Relaxed structures from a DFT study of these cases:
- bis(ethylcyclopentadienyl)ruthenium adsorbed on a full inhibitor layer of ethanol (bound by EtOH → C2H5O* + ½ H2; 4.7 per nm²) on bare Cu(111)
- the reaction Ru(EtCp)2 → C14H17Ru* + H* (by C-H scission; Ru(EtCp)2 = bis(ethylcyclopentadienyl)ruthenium) at a full inhibitor layer of ethanol (bound by EtOH → C2H5O* + ½ H2; 4.7 per nm²) on bare Cu(111)
- the reaction [C2H5O]* + Ru(EtCp)2 → EtCp* + [C2H5O]Ru(EtCp) (Ru(EtCp)2 = bis(ethylcyclopentadienyl)ruthenium) at a full inhibitor layer of ethanol (bound by EtOH → C2H5O* + ½ H2; 4.7 per nm²) on bare Cu(111)
- bis(ethylcyclopentadienyl)ruthenium adsorbed on a full inhibitor layer of ethanol (bound by EtOH → C2H5O* + ½ H2; 4.7 per nm²), less one molecule per cell, on bare Cu(111)
- the reaction Ru(EtCp)2 → C14H17Ru* + H* (by C-H scission; Ru(EtCp)2 = bis(ethylcyclopentadienyl)ruthenium) at a full inhibitor layer of ethanol (bound by EtOH → C2H5O* + ½ H2; 4.7 per nm²), less one molecule per cell, on bare Cu(111)
- the reaction [C2H5O]* + Ru(EtCp)2 → EtCp* + [C2H5O]Ru(EtCp) (Ru(EtCp)2 = bis(ethylcyclopentadienyl)ruthenium) at a full inhibitor layer of ethanol (bound by EtOH → C2H5O* + ½ H2; 4.7 per nm²), less one molecule per cell, on bare Cu(111)

They can include metastable forms and reference structures, such as a clean host or a free molecule. Learned potentials proposed many of the starting structures, and made any amorphous part.

A slab (C28Cu108H53O7Ru), relaxed in r2SCAN+rVV10 with the first 54 atoms held:
197
Lattice="13.0813 0 0 -6.5407 11.3288 0 0 0 30" pbc="T T F"
Cu 2.907 0 6
Cu 7.267 0 6
Cu 11.628 0 6
Cu 0.727 1.259 6
Cu 5.087 1.259 6
Cu 9.448 1.259 6
Cu -1.454 2.518 6
Cu 2.907 2.518 6
Cu 7.267 2.518 6
Cu 0.727 3.776 6
Cu 5.087 3.776 6
Cu 9.448 3.776 6
Cu -1.454 5.035 6
Cu 2.907 5.035 6
Cu 7.267 5.035 6
Cu -3.634 6.294 6
Cu 0.727 6.294 6
Cu 5.087 6.294 6
Cu -1.454 7.553 6
Cu 2.907 7.553 6
Cu 7.267 7.553 6
Cu -3.634 8.811 6
Cu 0.727 8.811 6
Cu 5.087 8.811 6
Cu -5.814 10.07 6
Cu -1.453 10.07 6
Cu 2.907 10.07 6
Cu 1.454 0 8.056
Cu 5.814 0 8.056
Cu 10.174 0 8.056
Cu -0.727 1.259 8.056
Cu 3.634 1.259 8.056
Cu 7.994 1.259 8.056
Cu 1.454 2.518 8.056
Cu 5.814 2.518 8.056
Cu 10.174 2.518 8.056
Cu -0.727 3.776 8.056
Cu 3.634 3.776 8.056
Cu 7.994 3.776 8.056
Cu -2.907 5.035 8.056
Cu 1.454 5.035 8.056
Cu 5.814 5.035 8.056
Cu -0.727 6.294 8.056
Cu 3.634 6.294 8.056
Cu 7.994 6.294 8.056
Cu -2.907 7.553 8.056
Cu 1.454 7.553 8.056
Cu 5.814 7.553 8.056
Cu -5.087 8.811 8.056
Cu -0.727 8.811 8.056
Cu 3.634 8.811 8.056
Cu -2.907 10.07 8.056
Cu 1.454 10.07 8.056
Cu 5.814 10.07 8.056
Cu 2.179 1.244 10.088
Cu 10.89 1.239 10.136
Cu 6.508 1.25 10.089
Cu -0.03 2.524 10.126
Cu 4.342 2.492 10.089
Cu 8.72 2.502 10.082
Cu 2.174 3.755 10.122
Cu 6.543 3.783 10.097
Cu 10.883 3.755 10.083
Cu 0 5.021 10.077
Cu 4.327 5.015 10.092
Cu 8.713 5.019 10.127
Cu -2.2 6.305 10.126
Cu 2.177 6.284 10.121
Cu 6.543 6.282 10.082
Cu 0.003 7.53 10.12
Cu 8.71 7.536 10.081
Cu 4.357 7.558 10.116
Cu -2.172 8.802 10.083
Cu 2.164 8.798 10.112
Cu 6.524 8.786 10.127
Cu -0.008 10.049 10.086
Cu 4.353 10.049 10.123
Cu -4.372 10.08 10.113
Cu -2.179 11.311 10.131
Cu 2.193 11.32 10.127
Cu 6.518 11.309 10.073
Cu 7.24 0.018 12.082
Cu 11.602 0.033 12.143
Cu 0.709 1.253 12.057
Cu 2.886 2.528 12.135
Cu 7.232 2.502 12.082
Cu 5.086 3.765 12.089
Cu 9.418 3.79 12.118
Cu -1.476 5.025 12.059
Cu 5.078 6.243 12.072
Cu 0.685 6.294 12.13
Cu 2.896 7.493 12.146
Cu 7.259 7.549 12.121
Cu -3.637 8.805 12.055
Cu 0.744 8.811 12.137
Cu -5.744 10.061 12.125
Cu -1.472 10.085 12.142
Cu 9.375 1.218 12.194
Cu 5.145 1.259 12.188
Cu -1.428 2.516 12.197
Cu 0.683 3.708 12.158
Cu 2.979 5.01 12.193
Cu 7.21 4.954 12.183
Cu -3.591 6.285 12.185
Cu -1.491 7.493 12.174
Cu 5.087 8.714 12.215
Cu 2.845 10.112 12.159
Cu -3.662 11.274 12.184
O 3.62 1.277 13.526
O 10.091 2.542 13.545
O 1.419 5.015 13.495
O 7.952 6.272 13.52
O -0.748 8.802 13.533
O 5.882 10.102 13.469
O 3.215 8.798 13.598
H 7.817 3.385 14.69
H -3.036 9.316 14.823
H 1.576 10.581 14.767
H 0.814 0.499 14.863
C 3.664 1.418 14.939
C 9.857 2.742 14.932
H 4.146 3.514 14.895
H -0.446 3.706 14.938
C 1.267 5.005 14.908
H -0.845 5.429 14.852
C 7.814 6.35 14.932
H 5.728 6.878 14.903
H -2.686 7.584 14.927
C -0.94 8.829 14.94
C 2.724 8.771 14.927
C 6.106 10.085 14.867
H 7.996 1.655 15.011
H 5.554 2.448 14.994
H 6.036 5.138 15.027
H 1.839 8.123 14.98
H 12.186 0.836 15.148
H 6.927 9.384 15.077
H 10.246 3.729 15.212
H 2.641 1.557 15.312
C 4.529 2.591 15.344
C 8.384 2.645 15.266
H 1.947 4.255 15.332
C -0.161 4.699 15.3
H 1.572 5.982 15.296
H 8.156 7.339 15.262
C -2.387 8.569 15.294
H -0.613 9.804 15.324
H 3.226 10.83 15.341
C 12.996 0.137 15.372
H 4.053 0.485 15.37
H 8.476 5.603 15.391
C 6.382 6.123 15.357
H -0.302 8.06 15.398
H 5.207 9.7 15.362
C 2.361 10.162 15.405
H 10.423 1.991 15.5
H 3.489 8.33 15.583
H 8.213 2.828 16.331
H 3.789 6.051 16.284
H 4.536 2.711 16.431
H -0.28 4.726 16.387
H 6.278 6.192 16.443
H -2.539 8.604 16.377
H 2.002 10.141 16.438
H 0.093 0.131 16.451
H 6.43 8.537 17.12
C 3.512 6.048 17.327
H 1.754 7.437 17.396
H 4.295 10.102 17.606
C 2.435 6.779 17.916
C 5.952 8.677 18.077
H 5.009 4.658 18.229
C 4.82 9.507 18.338
C 4.156 5.306 18.362
Ru 4.31 7.436 18.813
H 2.462 11.118 18.768
H 1.754 9.568 19.223
C 2.42 6.485 19.314
C 6.341 8.062 19.304
H 7.167 7.379 19.436
C 3.487 5.572 19.601
C 2.201 10.483 19.617
C 4.495 9.409 19.731
H 1.724 6.88 20.041
H 1.45 11.012 20.205
C 5.446 8.514 20.322
H 5.592 3.878 20.418
C 3.428 10.161 20.462
H 3.859 11.096 20.843
C 3.772 4.948 20.931
H 3.167 4.037 21.024
H 5.861 5.495 21.065
C 5.239 4.603 21.154
H 3.132 9.582 21.342
H 5.476 8.237 21.365
H 3.425 5.625 21.716
H 5.392 4.168 22.143

A slab (C28Cu108H53O7Ru), relaxed in r2SCAN+rVV10 with the first 54 atoms held:
197
Lattice="13.0813 0 0 -6.5407 11.3288 0 0 0 30" pbc="T T F"
Cu 2.907 0 6
Cu 7.267 0 6
Cu 11.628 0 6
Cu 0.727 1.259 6
Cu 5.087 1.259 6
Cu 9.448 1.259 6
Cu -1.454 2.518 6
Cu 2.907 2.518 6
Cu 7.267 2.518 6
Cu 0.727 3.776 6
Cu 5.087 3.776 6
Cu 9.448 3.776 6
Cu -1.454 5.035 6
Cu 2.907 5.035 6
Cu 7.267 5.035 6
Cu -3.634 6.294 6
Cu 0.727 6.294 6
Cu 5.087 6.294 6
Cu -1.454 7.553 6
Cu 2.907 7.553 6
Cu 7.267 7.553 6
Cu -3.634 8.811 6
Cu 0.727 8.811 6
Cu 5.087 8.811 6
Cu -5.814 10.07 6
Cu -1.453 10.07 6
Cu 2.907 10.07 6
Cu 1.454 0 8.056
Cu 5.814 0 8.056
Cu 10.174 0 8.056
Cu -0.727 1.259 8.056
Cu 3.634 1.259 8.056
Cu 7.994 1.259 8.056
Cu 1.454 2.518 8.056
Cu 5.814 2.518 8.056
Cu 10.174 2.518 8.056
Cu -0.727 3.776 8.056
Cu 3.634 3.776 8.056
Cu 7.994 3.776 8.056
Cu -2.907 5.035 8.056
Cu 1.454 5.035 8.056
Cu 5.814 5.035 8.056
Cu -0.727 6.294 8.056
Cu 3.634 6.294 8.056
Cu 7.994 6.294 8.056
Cu -2.907 7.553 8.056
Cu 1.454 7.553 8.056
Cu 5.814 7.553 8.056
Cu -5.087 8.811 8.056
Cu -0.727 8.811 8.056
Cu 3.634 8.811 8.056
Cu -2.907 10.07 8.056
Cu 1.454 10.07 8.056
Cu 5.814 10.07 8.056
Cu 2.161 1.247 10.111
Cu 6.506 1.247 10.092
Cu 10.887 1.244 10.115
Cu -0.014 2.513 10.146
Cu 4.342 2.492 10.085
Cu 8.719 2.503 10.082
Cu 2.177 3.761 10.121
Cu 6.546 3.78 10.094
Cu 10.889 3.754 10.079
Cu 0.003 5.022 10.076
Cu 4.333 5.017 10.093
Cu 8.716 5.018 10.126
Cu -2.199 6.305 10.125
Cu 2.178 6.289 10.122
Cu 6.549 6.284 10.081
Cu 0.001 7.534 10.119
Cu 8.714 7.528 10.079
Cu 4.353 7.55 10.084
Cu -2.179 8.803 10.085
Cu 2.166 8.8 10.118
Cu 6.537 8.794 10.144
Cu -0.013 10.048 10.087
Cu -4.378 10.077 10.117
Cu 4.352 10.058 10.102
Cu -2.187 11.312 10.13
Cu 2.186 11.319 10.126
Cu 6.528 11.314 10.085
Cu 7.248 0.009 12.09
Cu 0.718 1.264 12.142
Cu 2.891 2.537 12.129
Cu 7.231 2.5 12.085
Cu 5.09 3.764 12.089
Cu 9.418 3.783 12.12
Cu -1.467 5.03 12.059
Cu 0.698 6.306 12.126
Cu 5.09 6.255 12.058
Cu 2.9 7.509 12.145
Cu 7.259 7.56 12.147
Cu -3.648 8.797 12.059
Cu 0.76 8.817 12.148
Cu 5.138 8.765 12.14
Cu -1.474 10.081 12.14
Cu 5.035 11.315 12.104
Cu 9.373 1.213 12.186
Cu 5.147 1.255 12.188
Cu -1.438 2.54 12.166
Cu 0.687 3.727 12.168
Cu 2.994 5.023 12.185
Cu 7.212 4.953 12.175
Cu -3.586 6.277 12.183
Cu -1.492 7.49 12.168
Cu 7.286 10.023 12.2
Cu 2.862 10.109 12.164
Cu -3.663 11.249 12.168
O 12.976 0.036 13.534
O 3.594 1.253 13.506
O 10.124 2.519 13.531
O 1.458 5.038 13.491
O 7.97 6.25 13.515
O -0.735 8.789 13.52
O 3.666 8.816 13.508
H 7.885 3.344 14.741
H 5.703 6.872 14.72
C 12.939 0.151 14.949
C 3.591 1.371 14.92
C 9.934 2.71 14.927
H 4.13 3.454 14.916
C 1.389 5.137 14.905
H -0.707 5.63 14.93
C 7.779 6.361 14.917
C -0.863 8.783 14.933
C 3.664 8.879 14.929
H -2.99 9.085 14.892
H 5.997 5.149 14.994
H -2.501 7.39 14.995
H 1.692 9.723 15.01
H 2.986 10.919 15.045
H 8.077 1.617 15.063
H 5.504 2.352 15.08
H -0.358 3.908 15.13
H 0.162 1.169 15.231
H 10.327 3.699 15.198
H 1.749 6.131 15.198
H 8.117 7.355 15.237
H -4.764 10.554 15.198
H 11.903 0.018 15.291
H 2.557 1.523 15.258
C 8.471 2.608 15.304
H 2.067 4.397 15.349
C 6.323 6.157 15.272
H 3.408 7.893 15.336
C -2.266 8.4 15.345
H 4.681 9.107 15.274
H -0.609 9.782 15.313
H 3.948 0.426 15.353
C 4.465 2.518 15.376
C -0.023 4.913 15.398
H 8.411 5.617 15.423
H -0.135 8.072 15.351
H 6.955 9.444 15.364
C 2.687 9.93 15.408
H 10.522 1.959 15.472
C -5.777 10.455 15.593
H 6.149 6.302 16.34
H 8.329 2.796 16.372
H -2.381 8.432 16.433
H 4.418 2.626 16.464
H -0.078 5.028 16.484
H 2.633 9.951 16.5
H -5.747 10.578 16.68
H 3.879 5.75 16.786
H 1.942 7.619 17.016
H 4.751 10.026 17.432
H 5.715 4.274 17.504
H 6.622 8.096 17.621
C 3.387 6.042 17.702
C 2.361 7.033 17.82
C 5.022 9.492 18.331
C 6.016 8.471 18.431
C 5.887 4.38 18.576
H 6.429 5.315 18.732
H 6.524 3.552 18.891
C 3.644 5.5 19.004
Ru 4.082 7.643 19.016
H 2.76 10.87 19.101
H 4.057 3.431 19.192
C 1.977 7.11 19.191
C 4.578 4.384 19.356
H 1.219 7.761 19.599
C 4.453 9.711 19.626
C 6.072 8.052 19.795
C 2.767 6.168 19.919
C 3.428 10.75 19.96
H 10.477 0.386 20.082
H 6.726 7.297 20.204
H 4.786 4.435 20.428
C 5.11 8.814 20.53
H 2.716 5.982 20.982
H 2.128 9.474 21.13
C 2.619 10.446 21.214
H 1.854 11.207 21.378
H 4.913 8.722 21.587
H 3.255 10.421 22.1

A slab (C14Cu108H35O7), relaxed in r2SCAN+rVV10 with the first 54 atoms held:
164
Lattice="13.0813 0 0 -6.5407 11.3288 0 0 0 25" pbc="T T F"
Cu 2.907 0 6
Cu 7.267 0 6
Cu 11.628 0 6
Cu 0.727 1.259 6
Cu 5.087 1.259 6
Cu 9.448 1.259 6
Cu -1.454 2.518 6
Cu 2.907 2.518 6
Cu 7.267 2.518 6
Cu 0.727 3.776 6
Cu 5.087 3.776 6
Cu 9.448 3.776 6
Cu -1.454 5.035 6
Cu 2.907 5.035 6
Cu 7.267 5.035 6
Cu -3.634 6.294 6
Cu 0.727 6.294 6
Cu 5.087 6.294 6
Cu -1.454 7.553 6
Cu 2.907 7.553 6
Cu 7.267 7.553 6
Cu -3.634 8.811 6
Cu 0.727 8.811 6
Cu 5.087 8.811 6
Cu -5.814 10.07 6
Cu -1.453 10.07 6
Cu 2.907 10.07 6
Cu 1.454 0 8.056
Cu 5.814 0 8.056
Cu 10.174 0 8.056
Cu -0.727 1.259 8.056
Cu 3.634 1.259 8.056
Cu 7.994 1.259 8.056
Cu 1.454 2.518 8.056
Cu 5.814 2.518 8.056
Cu 10.174 2.518 8.056
Cu -0.727 3.776 8.056
Cu 3.634 3.776 8.056
Cu 7.994 3.776 8.056
Cu -2.907 5.035 8.056
Cu 1.454 5.035 8.056
Cu 5.814 5.035 8.056
Cu -0.727 6.294 8.056
Cu 3.634 6.294 8.056
Cu 7.994 6.294 8.056
Cu -2.907 7.553 8.056
Cu 1.454 7.553 8.056
Cu 5.814 7.553 8.056
Cu -5.087 8.811 8.056
Cu -0.727 8.811 8.056
Cu 3.634 8.811 8.056
Cu -2.907 10.07 8.056
Cu 1.454 10.07 8.056
Cu 5.814 10.07 8.056
Cu 2.163 1.247 10.11
Cu 6.508 1.246 10.09
Cu 10.89 1.244 10.113
Cu -0.01 2.514 10.146
Cu 4.343 2.493 10.084
Cu 8.72 2.503 10.081
Cu 2.179 3.762 10.122
Cu 6.546 3.78 10.095
Cu 10.89 3.755 10.078
Cu 0.003 5.023 10.078
Cu 4.334 5.019 10.093
Cu 8.715 5.017 10.127
Cu -2.202 6.306 10.126
Cu 2.177 6.289 10.123
Cu 6.55 6.283 10.085
Cu 0 7.534 10.119
Cu 8.711 7.528 10.083
Cu 4.354 7.55 10.085
Cu -2.18 8.801 10.085
Cu 2.167 8.8 10.118
Cu 6.536 8.792 10.15
Cu -0.012 10.048 10.085
Cu -4.378 10.076 10.116
Cu 4.354 10.058 10.104
Cu -2.187 11.31 10.128
Cu 2.189 11.319 10.126
Cu 6.53 11.314 10.085
Cu 7.25 0.009 12.088
Cu 0.723 1.272 12.143
Cu 2.893 2.538 12.13
Cu 7.233 2.497 12.083
Cu 5.089 3.764 12.085
Cu 9.418 3.784 12.119
Cu -1.467 5.032 12.058
Cu 0.697 6.307 12.131
Cu 5.093 6.254 12.062
Cu 2.902 7.509 12.141
Cu -3.651 8.794 12.06
Cu 0.764 8.818 12.145
Cu -1.474 10.079 12.136
Cu 5.039 11.317 12.103
Cu 9.377 1.213 12.182
Cu 5.146 1.253 12.181
Cu -1.427 2.545 12.162
Cu 0.699 3.741 12.168
Cu 7.212 4.95 12.182
Cu 2.995 5.025 12.187
Cu -3.594 6.276 12.186
Cu -1.495 7.489 12.17
Cu 7.256 7.557 12.164
Cu 5.131 8.763 12.15
Cu 7.286 10.019 12.194
Cu 2.863 10.109 12.169
Cu -3.663 11.247 12.167
O 12.996 0.024 13.525
O 3.596 1.247 13.504
O 10.141 2.514 13.519
O 1.47 5.053 13.507
O 7.968 6.238 13.528
O -0.725 8.791 13.513
O 3.649 8.809 13.518
H 7.907 3.286 14.77
C 12.959 0.077 14.944
C 3.642 1.377 14.917
C 9.962 2.671 14.92
H 4.218 3.448 14.862
C 1.368 5.1 14.923
H -0.735 5.561 14.901
C 7.852 6.315 14.941
H 5.76 6.814 14.897
C -0.845 8.801 14.927
C 3.647 8.842 14.94
H -2.975 9.073 14.885
H 8.123 1.552 15.032
H 5.574 2.321 14.974
H -0.364 3.838 15.036
H -2.463 7.388 15.004
H 6.086 5.089 15.103
H 1.736 9.818 15.102
H 3.111 10.921 15.058
H 10.344 3.659 15.211
H 7.016 9.359 15.205
H -4.727 10.51 15.196
H 3.998 0.43 15.346
H 0.181 1.081 15.271
H 2.623 1.552 15.291
C 4.556 2.513 15.322
C 8.505 2.54 15.305
H 1.703 6.088 15.266
H 8.202 7.303 15.262
H 3.301 7.872 15.321
C -2.242 8.403 15.345
H 4.678 8.98 15.291
H -0.605 9.809 15.293
H 5.385 11.252 15.279
H 10.568 1.916 15.44
H 2.045 4.351 15.354
C -0.055 4.836 15.361
H 8.518 5.566 15.39
C 6.422 6.091 15.383
H -0.106 8.107 15.352
C 2.763 9.96 15.448
C -5.753 10.354 15.537
H 4.571 2.64 16.408
H 8.367 2.689 16.379
H -0.153 4.901 16.449
H -2.36 8.446 16.432
H 6.327 6.204 16.467
H 2.765 9.999 16.541
H -5.77 10.385 16.63

A slab (C28Cu108H53O7Ru), relaxed in r2SCAN+rVV10 with the first 54 atoms held:
197
Lattice="13.0813 0 0 -6.5407 11.3288 0 0 0 30" pbc="T T F"
Cu 2.907 0 6
Cu 7.267 0 6
Cu 11.628 0 6
Cu 0.727 1.259 6
Cu 5.087 1.259 6
Cu 9.448 1.259 6
Cu -1.454 2.518 6
Cu 2.907 2.518 6
Cu 7.267 2.518 6
Cu 0.727 3.776 6
Cu 5.087 3.776 6
Cu 9.448 3.776 6
Cu -1.454 5.035 6
Cu 2.907 5.035 6
Cu 7.267 5.035 6
Cu -3.634 6.294 6
Cu 0.727 6.294 6
Cu 5.087 6.294 6
Cu -1.454 7.553 6
Cu 2.907 7.553 6
Cu 7.267 7.553 6
Cu -3.634 8.811 6
Cu 0.727 8.811 6
Cu 5.087 8.811 6
Cu -5.814 10.07 6
Cu -1.453 10.07 6
Cu 2.907 10.07 6
Cu 1.454 0 8.056
Cu 5.814 0 8.056
Cu 10.174 0 8.056
Cu -0.727 1.259 8.056
Cu 3.634 1.259 8.056
Cu 7.994 1.259 8.056
Cu 1.454 2.518 8.056
Cu 5.814 2.518 8.056
Cu 10.174 2.518 8.056
Cu -0.727 3.776 8.056
Cu 3.634 3.776 8.056
Cu 7.994 3.776 8.056
Cu -2.907 5.035 8.056
Cu 1.454 5.035 8.056
Cu 5.814 5.035 8.056
Cu -0.727 6.294 8.056
Cu 3.634 6.294 8.056
Cu 7.994 6.294 8.056
Cu -2.907 7.553 8.056
Cu 1.454 7.553 8.056
Cu 5.814 7.553 8.056
Cu -5.087 8.811 8.056
Cu -0.727 8.811 8.056
Cu 3.634 8.811 8.056
Cu -2.907 10.07 8.056
Cu 1.454 10.07 8.056
Cu 5.814 10.07 8.056
Cu 2.173 1.242 10.097
Cu 6.525 1.262 10.104
Cu -0.026 2.502 10.115
Cu 4.345 2.502 10.08
Cu 8.717 2.514 10.123
Cu 2.17 3.762 10.113
Cu 6.543 3.765 10.133
Cu 10.878 3.776 10.124
Cu -0.023 5.03 10.102
Cu 4.325 5.032 10.105
Cu 8.685 5.007 10.149
Cu -2.175 6.285 10.115
Cu 2.164 6.288 10.096
Cu 6.532 6.261 10.084
Cu 0.004 7.524 10.112
Cu 4.372 7.529 10.102
Cu 8.73 7.508 10.064
Cu -2.164 8.792 10.078
Cu 2.177 8.813 10.098
Cu 6.53 8.808 10.1
Cu -4.361 10.072 10.098
Cu 0.002 10.069 10.094
Cu 4.365 10.067 10.09
Cu -2.179 11.305 10.122
Cu 2.19 11.324 10.11
Cu 6.536 11.312 10.076
Cu 10.885 1.263 10.153
Cu 7.298 7.544 12.043
Cu -3.634 8.767 12.046
Cu 11.623 0.017 12.112
Cu 0.726 1.266 12.099
Cu 5.099 1.265 12.127
Cu 2.857 2.543 12.133
Cu 0.684 3.743 12.1
Cu 5.045 3.759 12.07
Cu 5.083 6.276 12.134
Cu 9.454 6.259 12.138
Cu -1.472 7.497 12.139
Cu 2.921 7.533 12.077
Cu 0.788 8.793 12.105
Cu 5.134 8.788 12.131
Cu 7.308 9.992 12.145
Cu -1.471 10.06 12.139
Cu 2.914 10.093 12.137
Cu 0.705 11.287 12.082
Cu 9.47 1.274 12.188
Cu 7.224 2.576 12.167
Cu 11.551 2.621 12.221
Cu -1.453 5.034 12.22
Cu 2.906 5.028 12.163
Cu 0.71 6.276 12.157
Cu -3.636 11.245 12.166
Cu 9.415 3.803 12.259
Cu 7.256 5.06 12.264
O 7.855 1.195 13.519
O 3.634 1.302 13.534
O -0.622 8.814 13.525
O -6.38 11.261 13.54
O 3.8 9.068 13.609
H -1.028 1.8 13.706
O 1.702 5.471 13.693
O 5.924 5.557 13.791
H -3.79 6.977 13.912
C -1.396 2.429 14.541
H 1.997 7.358 14.504
H 4.375 3.664 14.614
Ru -2.398 4.305 14.553
H 5.249 7.332 14.613
C -3.379 6.286 14.653
C 2.202 6.304 14.736
H -4.218 10.167 14.703
H 4.187 10.77 14.715
H 6.414 0.495 14.8
C 7.354 1.054 14.843
H 3.292 6.206 14.784
C 5.968 6.533 14.829
H -1.253 6.94 14.828
C 4.232 9.679 14.824
C 0.538 0.02 14.913
C 3.762 1.615 14.92
H 6.466 3.008 14.877
H 2.639 3.452 14.85
H 6.96 7.009 14.858
C -0.306 9.114 14.88
H 0.506 9.846 14.887
H 9.8 1.374 15.023
H 5.283 9.424 14.993
H -1.946 10.474 15.047
H 1.056 0.972 15.07
H 0.459 3.54 15.07
C 3.621 3.095 15.169
H 7.931 5.067 15.211
C -2.063 6.344 15.205
H 7.448 9.239 15.202
H 4.737 1.272 15.276
C -5.117 10.195 15.325
H 8.058 0.448 15.433
C 10.626 1.965 15.381
C -0.479 3.115 15.402
C 8.949 5.351 15.417
H 0.086 8.215 15.374
H 12.715 0.057 15.531
H 3.005 1.056 15.48
C 7.138 2.399 15.487
H 8.09 2.92 15.56
C -1.514 9.647 15.613
H -2.283 8.88 15.719
H 2.352 9.434 15.865
H 0.499 5.939 15.984
C 3.415 9.246 16.022
C 1.585 5.945 16.072
H 3.756 3.317 16.232
H 4.612 5.578 16.22
C 5.641 5.939 16.188
H 3.55 8.182 16.225
H 1.902 4.955 16.402
H 6.292 5.098 16.434
C -2.084 5.569 16.407
H -4.814 10.296 16.372
H 6.701 2.288 16.485
C 9.726 4.986 16.568
H -1.241 10.009 16.609
C 11.071 2.075 16.735
C -0.82 2.772 16.765
H 1.872 6.67 16.838
H 3.739 9.807 16.904
H 5.757 6.704 16.962
H -1.262 5.442 17.095
H 1.876 2.366 17.179
H 10.523 1.728 17.601
H 8.517 3.543 17.582
C 9.24 4.326 17.813
C -0.008 3.092 17.976
H 0.291 4.147 17.973
H 0.994 1.173 18.129
C 1.257 2.231 18.067
H 7.766 5.87 18.249
H 10.078 3.854 18.325
C 8.602 5.37 18.738
H 1.855 2.492 18.943
H -0.616 2.938 18.873
H 9.33 6.133 19.019
H 8.232 4.898 19.651

A slab (C14Cu108H35O7), relaxed in r2SCAN+rVV10 with the first 54 atoms held:
164
Lattice="13.0813 0 0 -6.5407 11.3288 0 0 0 25" pbc="T T F"
Cu 2.907 0 6
Cu 7.267 0 6
Cu 11.628 0 6
Cu 0.727 1.259 6
Cu 5.087 1.259 6
Cu 9.448 1.259 6
Cu -1.454 2.518 6
Cu 2.907 2.518 6
Cu 7.267 2.518 6
Cu 0.727 3.776 6
Cu 5.087 3.776 6
Cu 9.448 3.776 6
Cu -1.454 5.035 6
Cu 2.907 5.035 6
Cu 7.267 5.035 6
Cu -3.634 6.294 6
Cu 0.727 6.294 6
Cu 5.087 6.294 6
Cu -1.454 7.553 6
Cu 2.907 7.553 6
Cu 7.267 7.553 6
Cu -3.634 8.811 6
Cu 0.727 8.811 6
Cu 5.087 8.811 6
Cu -5.814 10.07 6
Cu -1.453 10.07 6
Cu 2.907 10.07 6
Cu 1.454 0 8.056
Cu 5.814 0 8.056
Cu 10.174 0 8.056
Cu -0.727 1.259 8.056
Cu 3.634 1.259 8.056
Cu 7.994 1.259 8.056
Cu 1.454 2.518 8.056
Cu 5.814 2.518 8.056
Cu 10.174 2.518 8.056
Cu -0.727 3.776 8.056
Cu 3.634 3.776 8.056
Cu 7.994 3.776 8.056
Cu -2.907 5.035 8.056
Cu 1.454 5.035 8.056
Cu 5.814 5.035 8.056
Cu -0.727 6.294 8.056
Cu 3.634 6.294 8.056
Cu 7.994 6.294 8.056
Cu -2.907 7.553 8.056
Cu 1.454 7.553 8.056
Cu 5.814 7.553 8.056
Cu -5.087 8.811 8.056
Cu -0.727 8.811 8.056
Cu 3.634 8.811 8.056
Cu -2.907 10.07 8.056
Cu 1.454 10.07 8.056
Cu 5.814 10.07 8.056
Cu 2.186 1.242 10.091
Cu 10.9 1.244 10.126
Cu 6.52 1.254 10.084
Cu -0.023 2.526 10.127
Cu 4.343 2.497 10.086
Cu 8.73 2.502 10.087
Cu 2.178 3.756 10.123
Cu 6.543 3.78 10.088
Cu 10.885 3.755 10.085
Cu 0.003 5.019 10.082
Cu 4.337 5.031 10.115
Cu 8.705 5.008 10.119
Cu -2.186 6.301 10.077
Cu 2.169 6.279 10.11
Cu 6.538 6.285 10.088
Cu -0.009 7.537 10.132
Cu 4.352 7.535 10.134
Cu 8.705 7.561 10.112
Cu -2.191 8.807 10.093
Cu 2.174 8.796 10.083
Cu 6.53 8.788 10.108
Cu -0.015 10.048 10.098
Cu 4.348 10.051 10.11
Cu -2.182 11.31 10.114
Cu 2.195 11.322 10.117
Cu 6.525 11.302 10.076
Cu -4.366 10.068 10.153
Cu 7.248 0.016 12.085
Cu 11.603 0.022 12.127
Cu 0.71 1.251 12.056
Cu 7.246 2.507 12.08
Cu 5.095 3.75 12.071
Cu -1.486 5.036 12.062
Cu 0.663 6.299 12.135
Cu 9.454 6.264 12.085
Cu 2.909 7.499 12.147
Cu 5.05 8.743 12.135
Cu 0.704 8.803 12.125
Cu 9.383 1.213 12.176
Cu 5.149 1.256 12.156
Cu -1.418 2.517 12.18
Cu 2.888 2.531 12.15
Cu 0.689 3.724 12.166
Cu 9.42 3.814 12.166
Cu 2.964 5.009 12.185
Cu 7.269 4.974 12.181
Cu 5.065 6.249 12.154
Cu -1.474 7.494 12.169
Cu 7.302 7.547 12.151
Cu -3.658 8.779 12.178
Cu -5.778 10.059 12.158
Cu -1.409 10.092 12.152
Cu 2.88 10.094 12.153
Cu -3.671 11.287 12.169
O 3.659 1.251 13.527
O 10.132 2.493 13.528
O 1.417 5.053 13.517
O -2.144 8.841 13.545
O 2.158 8.782 13.542
O 5.772 10.045 13.494
O 6.53 6.305 13.557
H 0.978 0.244 14.803
H 12.48 1.026 14.837
H 5.483 2.797 14.768
H 0.693 10.641 14.806
C 3.907 1.339 14.922
H 7.912 1.911 14.917
C 9.966 2.56 14.937
H -0.139 3.389 14.934
H 8.128 3.667 14.87
C 1.16 5.096 14.916
H 4.213 6.054 14.894
C 1.896 8.858 14.936
C 5.863 10.206 14.902
H 3.871 3.493 14.981
C 6.355 6.204 14.962
H 4.818 7.706 15.025
H -4.313 8.356 14.999
C -2.194 8.677 14.955
H 0.35 5.814 15.101
H 2.408 10.94 15.109
C -0.021 0.196 15.247
H 4.577 0.517 15.21
H 1.556 3.002 15.234
H -1.935 7.638 15.198
H 1.057 8.189 15.175
H -3.835 10.041 15.241
C 4.527 2.672 15.286
C 8.511 2.74 15.308
H 10.562 3.4 15.317
H 6.491 5.158 15.264
H 6.443 9.37 15.315
H 4.852 10.156 15.329
C 1.573 10.277 15.35
H 10.363 1.639 15.384
C 0.769 3.731 15.437
H 2.055 5.471 15.429
C 4.977 6.68 15.366
H -1.437 9.325 15.416
H 2.96 1.199 15.461
H 7.133 6.796 15.461
H 2.774 8.492 15.482
C -3.575 9.007 15.478
H 0.067 0.326 16.329
H 4.7 2.742 16.363
H 8.385 2.783 16.393
H 1.372 10.339 16.423
H 0.586 3.759 16.515
H 4.846 6.642 16.452
H -3.633 8.87 16.561
